Relaxed structures: P6/mmm ScB2(0001) on Pnma LaCrO3(110)

6 cells of ScB2(0001) on 1 of LaCrO3(110), with [1-100] along [001]; the film is strained by +1.3% and +0.5% in the plane and −0.2% along its normal. The learned potential PET-MAD placed the film on the substrate, for up to three pairs of terminations. DFT then relaxed up to 6 Å on each side of the interface, with the rest of the substrate held and the rest of the film rigid, and the same atoms of each slab alone.

The interface (48 B, 18 Cr, 18 La, 54 O and 24 Sc atoms), relaxed in r2SCAN+rVV10:
162
Lattice="5.5128 0 0 0 9.4778 0 0 0 48" pbc="T T F"
O 5.158 1.884 6.801
La 2.89 1.682 6.932
O 1.845 8.998 6.883
O 1.99 3.786 7.059
Cr 0.339 3.214 7.856
Cr 2.73 7.965 8.055
O 4.008 6.803 8.683
La 0.161 0.02 8.886
O 1.363 2.031 8.958
O 0.274 4.64 9.08
La 2.768 4.699 9.106
O 3.312 9.474 9.076
O 4.04 2.635 9.153
O 1.342 7.364 9.162
Cr 5.486 6.314 10.013
Cr 2.794 1.577 10.201
O 1.355 0.509 11.023
O 4.216 5.302 11.166
La 2.735 7.897 11.238
O 5.128 7.869 11.224
La 5.474 3.14 11.26
O 2.365 3.168 11.264
O 1.461 5.786 11.307
O 4.093 1.014 11.516
Cr 2.756 4.732 12.363
Cr 0 9.471 12.363
O 1.509 8.522 13.207
O 0.384 1.598 13.445
O 4.004 3.632 13.422
La 0.026 6.376 13.39
O 1.247 4.254 13.539
O 3.14 6.287 13.515
La 2.783 1.509 13.571
O 4.266 8.841 13.754
Cr 0 3.153 14.597
Cr 2.756 7.892 14.597
O 1.247 6.944 15.44
La 2.73 4.798 15.623
O 2.372 0.02 15.679
O 4.266 2.053 15.655
O 5.129 4.709 15.749
O 1.509 2.675 15.773
La 5.486 9.408 15.805
O 4.004 7.262 15.987
Cr 2.756 1.575 16.831
Cr 0 6.314 16.831
O 1.509 5.365 17.674
O 4.004 0.475 17.889
La 0.026 3.219 17.857
O 0.384 7.919 17.912
O 1.247 1.097 18.006
O 3.14 3.13 17.982
La 2.783 7.83 18.038
O 4.266 5.684 18.221
Cr 2.756 4.735 19.064
Cr 0 9.474 19.064
O 1.247 3.787 19.907
La 2.73 1.641 20.09
O 2.372 6.34 20.146
O 4.266 8.374 20.122
O 5.129 1.552 20.216
O 1.509 8.996 20.239
La 5.486 6.252 20.272
O 4.004 4.105 20.454
Cr 5.494 3.149 21.257
Cr 2.76 7.909 21.278
O 1.387 2.18 22.235
O 0.368 4.726 22.399
O 4.001 6.83 22.41
O 3.181 9.469 22.359
La 0.069 0.038 22.509
La 2.777 4.688 22.518
O 1.273 7.386 22.51
O 4.165 2.639 22.56
Cr 2.82 1.562 23.445
Cr 5.504 6.281 23.591
O 1.573 0.451 24.448
La 0.007 3.142 24.498
La 2.832 7.86 24.466
O 4.291 1.048 24.619
O 4.24 5.143 24.598
O 2.397 3.109 24.67
O 1.477 5.776 24.758
O 5.129 7.686 24.841
Cr 2.796 4.932 26.028
La 2.719 1.35 26.331
Cr 0.27 6.441 26.326
O 3.702 2.865 27.921
O 0.988 1.376 27.986
O 3.635 9.334 27.961
Sc 4.546 4.476 28.94
Sc 1.779 6.097 29.038
Sc 4.512 7.738 28.952
Sc 4.652 1.356 29.051
Sc 1.873 2.925 29.096
Sc 1.853 9.297 29.112
B 0.892 4.525 30.724
B 2.76 4.524 30.744
B 3.666 6.1 30.706
B 5.484 6.102 30.734
B 0.89 7.676 30.737
B 2.752 7.676 30.746
B 2.758 1.364 30.803
B 5.498 2.944 30.779
B 5.495 9.255 30.78
B 0.908 1.365 30.884
B 3.678 2.948 30.851
B 3.674 9.254 30.864
Sc 1.828 2.947 32.547
Sc 4.587 4.527 32.536
Sc 1.827 6.099 32.527
Sc 4.585 7.673 32.538
Sc 1.827 9.254 32.549
Sc 4.585 1.361 32.563
B 0.91 1.361 34.296
B 2.747 1.361 34.296
B 3.666 2.941 34.296
B 5.504 2.941 34.296
B 0.91 4.52 34.296
B 2.747 4.52 34.296
B 3.666 6.1 34.296
B 5.504 6.1 34.296
B 0.91 7.68 34.296
B 2.747 7.68 34.296
B 3.666 9.259 34.296
B 5.504 9.259 34.296
Sc 4.585 1.361 36.058
Sc 1.828 2.941 36.058
Sc 4.585 4.52 36.058
Sc 1.828 6.1 36.058
Sc 4.585 7.68 36.058
Sc 1.828 9.259 36.058
B 0.91 1.358 37.804
B 2.75 1.358 37.804
B 3.666 2.937 37.804
B 5.506 2.937 37.804
B 0.91 4.517 37.804
B 2.75 4.517 37.804
B 3.666 6.096 37.804
B 5.506 6.097 37.804
B 0.91 7.676 37.804
B 2.75 7.676 37.804
B 3.666 9.256 37.804
B 5.506 9.256 37.804
Sc 4.584 1.357 39.608
Sc 1.827 2.937 39.608
Sc 4.584 4.516 39.608
Sc 1.827 6.096 39.608
Sc 4.584 7.676 39.608
Sc 1.827 9.255 39.608
B 0.906 1.357 41.213
B 2.749 1.355 41.211
B 3.663 2.937 41.213
B 5.505 2.934 41.211
B 0.906 4.516 41.213
B 2.749 4.514 41.211
B 3.663 6.096 41.213
B 5.505 6.093 41.211
B 0.906 7.676 41.213
B 2.749 7.673 41.211
B 3.663 9.255 41.213
B 5.505 9.253 41.211

The slab of Pnma LaCrO3(110) alone (18 Cr, 18 La and 54 O atoms), relaxed in r2SCAN+rVV10:
90
Lattice="5.5128 0 0 0 9.4778 0 0 0 33.6" pbc="T T F"
O 5.158 1.884 6.767
O 1.845 8.998 6.849
La 2.89 1.682 6.898
O 1.99 3.786 7.025
Cr 0.339 3.214 7.822
Cr 2.73 7.965 8.021
O 4.008 6.803 8.649
La 0.161 0.02 8.852
O 1.363 2.031 8.924
O 0.274 4.64 9.046
O 3.312 9.474 9.042
O 4.04 2.635 9.119
La 2.768 4.699 9.072
O 1.342 7.364 9.128
Cr 5.486 6.314 9.979
Cr 2.794 1.577 10.167
O 1.355 0.509 10.989
O 4.216 5.302 11.133
La 5.474 3.14 11.226
O 2.365 3.168 11.23
La 2.735 7.897 11.204
O 5.128 7.869 11.19
O 1.461 5.786 11.273
O 4.093 1.014 11.482
Cr 2.756 4.732 12.33
Cr 0 9.471 12.33
O 1.509 8.522 13.173
O 0.384 1.598 13.411
O 4.004 3.632 13.388
La 0.026 6.376 13.356
La 2.783 1.509 13.537
O 1.247 4.254 13.505
O 3.14 6.287 13.481
O 4.266 8.841 13.72
Cr 0 3.153 14.563
Cr 2.756 7.892 14.563
O 1.247 6.944 15.406
O 2.372 0.02 15.645
O 4.266 2.053 15.621
La 2.73 4.798 15.589
O 1.509 2.675 15.739
O 5.129 4.709 15.715
La 5.486 9.408 15.771
O 4.004 7.262 15.954
Cr 2.756 1.575 16.797
Cr 0 6.314 16.797
O 1.509 5.365 17.64
La 0.026 3.219 17.823
O 4.004 0.475 17.855
O 3.14 3.13 17.948
O 0.384 7.919 17.878
O 1.247 1.097 17.972
La 2.783 7.83 18.004
O 4.266 5.684 18.187
Cr 2.756 4.735 19.03
Cr 0 9.474 19.03
O 1.247 3.787 19.873
La 2.73 1.641 20.056
O 2.372 6.34 20.112
O 4.266 8.374 20.088
O 5.129 1.552 20.182
La 5.486 6.252 20.238
O 1.509 8.996 20.206
O 4.004 4.105 20.421
Cr 2.77 7.897 21.249
Cr 5.477 3.144 21.279
O 1.396 2.125 22.172
La 0.051 0.004 22.349
O 4.044 6.802 22.275
O 0.349 4.726 22.392
La 2.735 4.722 22.39
O 1.289 7.33 22.415
O 3.144 9.456 22.393
O 4.127 2.64 22.601
Cr 2.744 1.557 23.458
Cr 0.018 6.325 23.536
O 5.17 7.983 24.437
O 1.48 0.452 24.531
O 4.11 5.315 24.49
La 2.794 7.853 24.508
O 4.226 1.134 24.645
O 2.261 3.143 24.621
La 5.39 3.186 24.752
O 1.468 5.779 24.753
Cr 2.817 4.638 25.596
Cr 5.311 0.012 25.655
O 3.675 8.893 26.518
O 0.411 1.46 26.736
La 2.707 1.455 26.728
O 3.77 3.581 26.698

The strained slab of P6/mmm ScB2(0001) alone (48 B and 24 Sc atoms), relaxed in r2SCAN+rVV10:
72
Lattice="5.5128 0 0 0 9.4778 0 0 0 25.6" pbc="T T F"
Sc 4.634 1.333 6.72
Sc 1.878 2.913 6.72
Sc 4.635 4.493 6.72
Sc 1.878 6.072 6.72
Sc 4.634 7.652 6.72
Sc 1.878 9.232 6.72
B 0.959 1.333 8.432
B 2.797 1.334 8.432
B 0.041 2.913 8.432
B 3.716 2.913 8.432
B 0.958 4.493 8.432
B 2.796 4.493 8.432
B 0.041 6.073 8.431
B 3.715 6.072 8.432
B 0.959 7.652 8.432
B 2.798 7.652 8.431
B 0.041 9.231 8.431
B 3.715 9.232 8.432
Sc 4.635 1.333 10.211
Sc 1.878 2.913 10.211
Sc 4.635 4.492 10.211
Sc 1.878 6.072 10.211
Sc 4.635 7.652 10.211
Sc 1.878 9.231 10.211
B 0.96 1.333 11.958
B 2.797 1.333 11.958
B 0.041 2.913 11.958
B 3.716 2.913 11.958
B 0.96 4.493 11.958
B 2.797 4.493 11.958
B 0.041 6.072 11.958
B 3.716 6.072 11.958
B 0.96 7.652 11.958
B 2.797 7.652 11.958
B 0.041 9.232 11.958
B 3.716 9.232 11.958
Sc 4.635 1.333 13.72
Sc 1.879 2.913 13.72
Sc 4.635 4.493 13.72
Sc 1.879 6.072 13.72
Sc 4.635 7.652 13.72
Sc 1.879 9.232 13.72
B 0.96 1.33 15.466
B 2.8 1.33 15.466
B 0.044 2.91 15.466
B 3.716 2.91 15.466
B 0.96 4.489 15.466
B 2.8 4.489 15.466
B 0.044 6.069 15.466
B 3.716 6.069 15.466
B 0.96 7.649 15.466
B 2.8 7.649 15.466
B 0.044 9.228 15.466
B 3.716 9.228 15.466
Sc 4.634 1.329 17.27
Sc 1.877 2.909 17.27
Sc 4.634 4.489 17.27
Sc 1.877 6.068 17.27
Sc 4.634 7.648 17.27
Sc 1.877 9.227 17.27
B 0.956 1.329 18.875
B 2.799 1.327 18.873
B 0.042 2.906 18.873
B 3.713 2.909 18.875
B 0.956 4.489 18.875
B 2.799 4.486 18.873
B 0.042 6.066 18.873
B 3.713 6.068 18.875
B 0.956 7.648 18.875
B 2.799 7.645 18.873
B 0.042 9.225 18.873
B 3.713 9.227 18.875

The interface (48 B, 18 Cr, 18 La, 54 O and 24 Sc atoms), relaxed in r2SCAN+rVV10:
162
Lattice="5.5128 0 0 0 9.4778 0 0 0 48" pbc="T T F"
O 2.346 6.499 6.99
O 4.502 4.2 7.119
La 0.073 6.353 7.091
O 4.628 8.427 7.204
Cr 2.999 7.854 8.056
Cr 0 3.235 8.242
O 1.38 2.129 8.678
La 5.483 0.049 9.118
La 2.912 4.649 9.126
O 0.56 4.786 9.193
O 4.021 6.713 9.222
O 1.202 7.484 9.206
O 3.043 9.383 9.231
O 4.233 2.501 9.421
Cr 2.699 1.579 10.184
Cr 0.064 6.324 10.327
O 1.257 0.683 11.155
O 2.37 3.199 11.284
La 2.723 7.976 11.306
O 4.318 5.186 11.368
O 5.147 7.885 11.45
La 5.482 3.071 11.539
O 1.537 5.876 11.507
O 4.008 0.943 11.635
Cr 2.756 4.732 12.517
Cr 0 9.471 12.517
O 1.509 8.522 13.36
La 0.026 6.376 13.543
O 0.384 1.598 13.598
O 4.004 3.632 13.575
La 2.783 1.509 13.724
O 1.247 4.254 13.692
O 3.14 6.287 13.668
O 4.266 8.841 13.907
Cr 0 3.153 14.75
Cr 2.756 7.892 14.75
O 1.247 6.944 15.593
O 2.372 0.02 15.832
O 4.266 2.053 15.808
La 2.73 4.798 15.776
O 1.509 2.675 15.926
O 5.129 4.709 15.902
La 5.486 9.408 15.958
O 4.004 7.262 16.141
Cr 2.756 1.575 16.984
Cr 0 6.314 16.984
O 1.509 5.365 17.827
O 4.004 0.475 18.042
La 0.026 3.219 18.01
O 3.14 3.13 18.136
O 0.384 7.919 18.066
O 1.247 1.097 18.159
La 2.783 7.83 18.191
O 4.266 5.684 18.374
Cr 2.756 4.735 19.217
Cr 0 9.474 19.217
O 1.247 3.787 20.061
La 2.73 1.641 20.243
O 2.372 6.34 20.299
O 4.266 8.374 20.275
O 5.129 1.552 20.369
La 5.486 6.252 20.425
O 1.509 8.996 20.393
O 4.004 4.105 20.608
Cr 0.004 3.162 21.445
Cr 2.746 7.892 21.435
O 1.482 2.186 22.33
La 0.02 0.092 22.504
O 0.403 4.795 22.467
O 3.97 6.809 22.577
O 1.206 7.458 22.588
O 3.117 9.444 22.589
La 2.808 4.641 22.711
O 4.271 2.531 22.835
Cr 0.039 6.302 23.617
Cr 2.772 1.57 23.729
O 1.318 0.577 24.615
La 2.753 8.101 24.627
O 2.343 3.182 24.686
O 4.426 5.058 24.783
O 1.677 5.908 24.753
O 4.138 0.874 24.942
La 0.015 2.854 24.907
O 5.146 7.819 24.861
Cr 2.744 4.552 26.047
Cr 5.402 0.002 26.142
La 0.085 6.167 26.463
O 0.908 8.351 27.529
O 5.343 3.837 27.633
O 3.673 6.915 27.737
Sc 4.508 2.215 28.723
Sc 1.687 0.486 28.775
Sc 1.592 3.724 28.797
Sc 4.569 8.404 28.84
Sc 4.394 5.246 28.945
Sc 1.888 6.953 28.873
B 3.573 0.566 30.507
B 5.406 0.559 30.533
B 0.8 2.126 30.497
B 2.646 2.122 30.501
B 3.546 3.688 30.55
B 2.666 8.461 30.537
B 5.392 3.708 30.623
B 0.802 5.288 30.555
B 2.63 5.285 30.577
B 5.416 6.877 30.559
B 0.82 8.456 30.607
B 3.581 6.872 30.672
Sc 1.729 0.555 32.31
Sc 4.49 2.127 32.319
Sc 1.73 3.698 32.32
Sc 4.481 5.283 32.338
Sc 1.734 6.873 32.333
Sc 4.489 8.461 32.337
B 3.569 0.549 34.079
B 5.407 0.549 34.079
B 0.813 2.129 34.079
B 2.65 2.129 34.079
B 3.569 3.709 34.079
B 5.407 3.709 34.079
B 0.813 5.288 34.079
B 2.65 5.288 34.079
B 3.569 6.868 34.079
B 5.407 6.868 34.079
B 0.813 8.448 34.079
B 2.65 8.448 34.079
Sc 1.731 0.549 35.841
Sc 4.488 2.129 35.841
Sc 1.731 3.709 35.841
Sc 4.488 5.288 35.841
Sc 1.731 6.868 35.841
Sc 4.488 8.448 35.841
B 3.569 0.546 37.587
B 5.409 0.546 37.587
B 0.813 2.126 37.587
B 2.653 2.126 37.587
B 3.569 3.705 37.587
B 5.409 3.705 37.587
B 0.813 5.285 37.587
B 2.653 5.285 37.587
B 3.569 6.865 37.587
B 5.409 6.865 37.587
B 0.813 8.444 37.587
B 2.653 8.444 37.587
Sc 1.73 0.545 39.391
Sc 4.487 2.125 39.391
Sc 1.73 3.705 39.391
Sc 4.487 5.284 39.391
Sc 1.73 6.864 39.391
Sc 4.487 8.444 39.391
B 3.565 0.545 40.995
B 5.408 0.543 40.994
B 0.809 2.125 40.995
B 2.652 2.123 40.994
B 3.565 3.705 40.995
B 5.408 3.702 40.994
B 0.809 5.284 40.995
B 2.652 5.282 40.994
B 3.565 6.864 40.995
B 5.408 6.861 40.994
B 0.809 8.444 40.995
B 2.652 8.441 40.994

The slab of Pnma LaCrO3(110) alone (18 Cr, 18 La and 54 O atoms), relaxed in r2SCAN+rVV10:
90
Lattice="5.5128 0 0 0 9.4778 0 0 0 33.6" pbc="T T F"
O 2.346 6.499 6.806
O 4.502 4.2 6.936
La 0.073 6.353 6.908
O 4.628 8.427 7.021
Cr 2.999 7.854 7.872
Cr 0 3.235 8.059
O 1.38 2.129 8.495
La 5.483 0.049 8.935
La 2.912 4.649 8.942
O 0.56 4.786 9.009
O 4.021 6.713 9.039
O 1.202 7.484 9.023
O 3.043 9.383 9.048
O 4.233 2.501 9.237
Cr 2.699 1.579 10
Cr 0.064 6.324 10.144
O 1.257 0.683 10.971
O 2.37 3.199 11.101
La 2.723 7.976 11.123
O 4.318 5.186 11.184
O 1.537 5.876 11.323
O 5.147 7.885 11.266
La 5.482 3.071 11.355
O 4.008 0.943 11.452
Cr 2.756 4.732 12.333
Cr 0 9.471 12.333
O 1.509 8.522 13.176
O 0.384 1.598 13.415
O 4.004 3.632 13.391
La 0.026 6.376 13.359
La 2.783 1.509 13.541
O 1.247 4.254 13.509
O 3.14 6.287 13.485
O 4.266 8.841 13.724
Cr 0 3.153 14.567
Cr 2.756 7.892 14.567
O 1.247 6.944 15.41
O 2.372 0.02 15.649
O 4.266 2.053 15.625
La 2.73 4.798 15.593
O 1.509 2.675 15.742
O 5.129 4.709 15.719
La 5.486 9.408 15.774
O 4.004 7.262 15.957
Cr 2.756 1.575 16.8
Cr 0 6.314 16.8
O 1.509 5.365 17.643
La 0.026 3.219 17.826
O 4.004 0.475 17.858
O 0.384 7.919 17.882
O 1.247 1.097 17.976
O 3.14 3.13 17.952
La 2.783 7.83 18.008
O 4.266 5.684 18.191
Cr 2.756 4.735 19.034
Cr 0 9.474 19.034
O 1.247 3.787 19.877
La 2.73 1.641 20.06
O 2.372 6.34 20.116
O 4.266 8.374 20.092
O 5.129 1.552 20.186
La 5.486 6.252 20.241
O 1.509 8.996 20.209
O 4.004 4.105 20.424
Cr 5.511 3.147 21.257
Cr 2.738 7.888 21.296
O 1.493 2.181 22.125
La 5.508 0.071 22.251
O 3.971 6.762 22.33
O 0.358 4.739 22.361
O 1.179 7.432 22.421
La 2.786 4.653 22.462
O 3.118 9.413 22.478
O 4.247 2.479 22.597
Cr 5.473 6.296 23.475
Cr 2.798 1.576 23.55
O 1.231 0.667 24.385
O 2.414 3.239 24.472
O 1.554 5.903 24.549
La 0.044 3.071 24.625
O 4.317 5.138 24.608
O 5.016 7.851 24.645
La 2.644 8.003 24.683
O 4.09 0.987 24.916
Cr 0.04 9.377 25.561
Cr 2.584 4.805 25.666
O 0.96 4.232 26.543
O 1.074 8.37 26.641
O 3.188 6.245 26.73
La 5.485 6.257 26.716

The interface (48 B, 18 Cr, 18 La, 54 O and 24 Sc atoms), relaxed in r2SCAN+rVV10:
162
Lattice="5.5128 0 0 0 9.4778 0 0 0 48" pbc="T T F"
O 2.598 8.727 6.855
La 2.88 1.474 7.218
O 5.268 1.437 7.42
O 3.709 3.73 7.549
Cr 5.311 3.101 8.372
Cr 2.767 7.885 8.393
O 1.602 2.25 9.103
O 3.936 6.808 9.304
O 3.152 0.026 9.416
La 0.061 0.093 9.384
O 0.391 4.641 9.363
O 1.265 7.441 9.423
La 2.796 4.59 9.475
O 4.331 2.435 9.867
Cr 5.512 6.284 10.361
Cr 2.762 1.578 10.589
O 1.249 0.642 11.38
O 4.243 5.257 11.557
La 2.752 7.889 11.588
O 5.159 7.859 11.632
O 2.39 3.161 11.662
O 1.472 5.801 11.684
La 5.507 3.15 11.78
O 3.976 0.875 11.957
Cr 2.756 4.732 12.764
Cr 0 9.471 12.764
O 1.509 8.522 13.607
O 0.384 1.598 13.845
O 4.004 3.632 13.822
La 0.026 6.376 13.79
O 1.247 4.254 13.939
O 3.14 6.287 13.915
La 2.783 1.509 13.971
O 4.266 8.841 14.154
Cr 0 3.153 14.997
Cr 2.756 7.892 14.997
O 1.247 6.944 15.84
La 2.73 4.798 16.023
O 2.372 0.02 16.079
O 4.266 2.053 16.055
O 5.129 4.709 16.149
O 1.509 2.675 16.172
La 5.486 9.408 16.204
O 4.004 7.262 16.387
Cr 2.756 1.575 17.231
Cr 0 6.314 17.231
O 1.509 5.365 18.074
O 4.004 0.475 18.289
La 0.026 3.219 18.257
O 0.384 7.919 18.312
O 1.247 1.097 18.406
O 3.14 3.13 18.382
La 2.783 7.83 18.438
O 4.266 5.684 18.621
Cr 2.756 4.735 19.464
Cr 0 9.474 19.464
O 1.247 3.787 20.307
La 2.73 1.641 20.49
O 2.372 6.34 20.546
O 4.266 8.374 20.522
O 5.129 1.552 20.616
O 1.509 8.996 20.64
La 5.486 6.252 20.672
O 4.004 4.105 20.855
Cr 5.486 3.142 21.677
Cr 2.767 7.901 21.68
O 1.398 2.145 22.651
O 4.011 6.793 22.736
La 0.056 0.015 22.842
O 0.338 4.71 22.824
O 3.167 9.462 22.797
La 2.758 4.71 22.893
O 1.291 7.359 22.87
O 4.151 2.629 22.988
Cr 2.822 1.553 23.857
Cr 5.499 6.323 23.973
La 2.772 7.734 24.931
O 5.108 7.961 24.869
O 1.588 0.413 24.982
O 2.388 3.134 25.043
La 5.493 3.338 24.971
O 4.175 5.271 24.977
O 4.374 1.131 25.09
O 1.495 5.727 25.057
Cr 5.461 9.241 26.313
Cr 2.649 4.853 26.368
La 2.762 1.481 26.71
O 3.584 3.699 27.762
O 0.814 2.317 27.918
O 2.502 8.686 27.872
Sc 1.653 7.063 28.921
Sc 4.36 5.327 28.998
Sc 4.261 8.563 29.019
Sc 4.555 2.313 29.092
Sc 1.725 3.767 29.051
Sc 1.533 0.613 29.162
B 0.728 5.405 30.723
B 3.462 6.967 30.718
B 5.311 6.963 30.719
B 3.465 0.649 30.782
B 5.294 0.647 30.804
B 2.569 2.238 30.772
B 3.486 3.819 30.828
B 5.333 3.823 30.759
B 2.559 5.401 30.75
B 0.699 8.529 30.772
B 2.542 8.55 30.846
B 0.732 2.235 30.887
Sc 4.394 5.396 32.529
Sc 1.64 6.967 32.538
Sc 4.393 8.538 32.539
Sc 1.632 0.646 32.557
Sc 4.397 2.236 32.551
Sc 1.641 3.824 32.556
B 3.475 0.652 34.299
B 5.312 0.652 34.299
B 0.718 2.232 34.299
B 2.556 2.232 34.299
B 3.475 3.812 34.299
B 5.312 3.812 34.299
B 0.718 5.391 34.299
B 2.556 5.391 34.299
B 3.475 6.971 34.299
B 5.312 6.971 34.299
B 0.718 8.55 34.299
B 2.556 8.55 34.299
Sc 1.637 0.652 36.061
Sc 4.394 2.232 36.061
Sc 1.637 3.812 36.061
Sc 4.394 5.391 36.061
Sc 1.637 6.971 36.061
Sc 4.394 8.55 36.061
B 3.475 0.649 37.807
B 5.315 0.649 37.806
B 0.718 2.228 37.807
B 2.559 2.228 37.806
B 3.475 3.808 37.807
B 5.315 3.808 37.806
B 0.718 5.388 37.807
B 2.559 5.388 37.806
B 3.475 6.967 37.807
B 5.315 6.967 37.806
B 0.718 8.547 37.807
B 2.559 8.547 37.806
Sc 1.636 0.648 39.611
Sc 4.392 2.228 39.611
Sc 1.636 3.807 39.611
Sc 4.392 5.387 39.611
Sc 1.636 6.967 39.611
Sc 4.392 8.546 39.611
B 3.471 0.648 41.215
B 5.314 0.646 41.214
B 0.715 2.228 41.215
B 2.557 2.225 41.214
B 3.471 3.807 41.215
B 5.314 3.805 41.214
B 0.715 5.387 41.215
B 2.557 5.385 41.214
B 3.471 6.967 41.215
B 5.314 6.964 41.214
B 0.715 8.546 41.215
B 2.557 8.544 41.214

The slab of Pnma LaCrO3(110) alone (18 Cr, 18 La and 54 O atoms), relaxed in r2SCAN+rVV10:
90
Lattice="5.5128 0 0 0 9.4778 0 0 0 34.56" pbc="T T F"
O 2.598 8.727 6.902
La 2.88 1.474 7.266
O 5.268 1.437 7.467
O 3.709 3.73 7.596
Cr 5.311 3.101 8.419
Cr 2.767 7.885 8.44
O 1.602 2.25 9.15
La 0.061 0.093 9.431
O 0.391 4.641 9.41
O 3.936 6.808 9.351
O 3.152 0.026 9.463
La 2.796 4.59 9.522
O 1.265 7.441 9.47
O 4.331 2.435 9.915
Cr 5.512 6.284 10.408
Cr 2.762 1.578 10.636
O 1.249 0.642 11.427
O 4.243 5.257 11.604
La 2.752 7.889 11.635
O 2.39 3.161 11.709
O 1.472 5.801 11.732
O 5.159 7.859 11.679
La 5.507 3.15 11.827
O 3.976 0.875 12.004
Cr 2.756 4.732 12.811
Cr 0 9.471 12.811
O 1.509 8.522 13.654
La 0.026 6.376 13.837
O 0.384 1.598 13.892
O 4.004 3.632 13.869
La 2.783 1.509 14.018
O 1.247 4.254 13.986
O 3.14 6.287 13.962
O 4.266 8.841 14.201
Cr 0 3.153 15.044
Cr 2.756 7.892 15.044
O 1.247 6.944 15.887
O 2.372 0.02 16.126
O 4.266 2.053 16.102
La 2.73 4.798 16.07
O 1.509 2.675 16.22
O 5.129 4.709 16.196
La 5.486 9.408 16.252
O 4.004 7.262 16.434
Cr 2.756 1.575 17.278
Cr 0 6.314 17.278
O 1.509 5.365 18.121
O 4.004 0.475 18.336
La 0.026 3.219 18.304
O 3.14 3.13 18.429
O 0.384 7.919 18.359
O 1.247 1.097 18.453
La 2.783 7.83 18.485
O 4.266 5.684 18.668
Cr 2.756 4.735 19.511
Cr 0 9.474 19.511
O 1.247 3.787 20.354
La 2.73 1.641 20.537
O 2.372 6.34 20.593
O 4.266 8.374 20.569
O 5.129 1.552 20.663
La 5.486 6.252 20.719
O 1.509 8.996 20.687
O 4.004 4.105 20.901
Cr 0.007 3.163 21.748
Cr 2.756 7.894 21.746
O 1.561 2.29 22.576
La 5.506 0.005 22.727
O 4.037 6.825 22.798
La 2.767 4.73 22.938
O 0.357 4.759 22.855
O 1.263 7.383 22.921
O 3.106 9.468 22.873
O 4.292 2.498 23.15
Cr 2.763 1.577 23.955
Cr 0.011 6.34 24.069
O 1.15 0.741 24.666
O 4.21 5.232 25.043
La 2.721 7.979 25.004
O 2.401 3.137 25.148
La 5.478 3.126 25.115
O 1.568 5.779 25.125
O 5.148 7.97 25.076
O 3.924 0.89 25.414
Cr 0.158 0.081 26.095
Cr 2.776 4.699 26.17
O 1.765 8.91 26.907
O 0.324 1.772 27.059
La 2.616 1.609 27.314
O 2.933 3.87 27.693
